Relaxed surfaces of MoZn3S4 (P-42m)

Miller indices refer to the conventional cell with roughly a = 5.6 Å, c = 5.4 Å. A slab's termination, or an adsorbate's site, needn't be the most stable one. Unless it was free, the lattice is the bulk crystal's, which may come from another functional.

A (001) slab with H added as an adsorbate (1 H, 4 Mo, 16 S and 12 Zn atoms, net moment 3 μB), relaxed in RPBE with the first 22 atoms held:
33
Lattice="5.7983 0 0 0 11.5361 0 0 0 24.9619" pbc="T T F"
Zn 2.254 6.255 6.718
Zn 0.569 8.107 6.764
S 1.526 4.127 7.218
S 4.447 1.3 7.355
S 4.151 7.426 7.386
S 1.334 10.235 7.356
Mo 0.042 5.797 8.269
Zn 3.01 2.843 8.496
Mo 5.729 0.055 8.659
Zn 2.827 8.903 8.727
S 4.382 4.363 9.81
S 1.445 1.427 9.918
S 1.413 7.288 9.898
S 4.361 10.197 10.046
Zn 5.758 2.907 11.139
Zn 2.948 5.843 11.052
Zn 0.041 8.675 11.323
Zn 2.85 0.075 11.41
S 1.437 4.429 12.415
S 4.353 7.195 12.544
S 4.385 1.52 12.564
S 1.417 10.131 12.652
Zn 2.986 3.108 13.7
Mo 0.065 5.818 13.799
Zn 2.765 8.682 14.009
Mo 0.14 11.415 14.466
S 4.482 4.442 15.097
S 1.359 7.032 15.104
S 1.727 1.739 15.16
S 4.269 9.812 15.35
Zn 5.245 2.291 15.612
H 1.094 10.579 15.6
Zn 3.541 0.42 15.685

A (001) slab (4 Mo, 16 S and 12 Zn atoms, net moment 4 μB), relaxed in RPBE with the first 22 atoms held:
32
Lattice="5.7983 0 0 0 11.5361 0 0 0 24.9619" pbc="T T F"
Zn 2.254 6.255 6.718
Zn 0.569 8.107 6.764
S 1.526 4.127 7.218
S 4.447 1.3 7.355
S 4.151 7.426 7.386
S 1.334 10.235 7.356
Mo 0.042 5.797 8.269
Zn 3.01 2.843 8.496
Mo 5.729 0.055 8.659
Zn 2.827 8.903 8.727
S 4.382 4.363 9.81
S 1.445 1.427 9.918
S 1.413 7.288 9.898
S 4.361 10.197 10.046
Zn 5.758 2.907 11.139
Zn 2.948 5.843 11.052
Zn 0.041 8.675 11.323
Zn 2.85 0.075 11.41
S 1.437 4.429 12.415
S 4.353 7.195 12.544
S 4.385 1.52 12.564
S 1.417 10.131 12.652
Zn 2.973 3.122 13.725
Mo 0.07 5.824 13.804
Zn 2.794 8.625 13.972
Mo 5.785 0.006 14.242
S 1.662 1.667 15.103
S 4.464 4.463 15.106
S 1.353 7.067 15.105
S 4.274 9.874 15.281
Zn 3.544 0.47 15.735
Zn 5.229 2.335 15.673
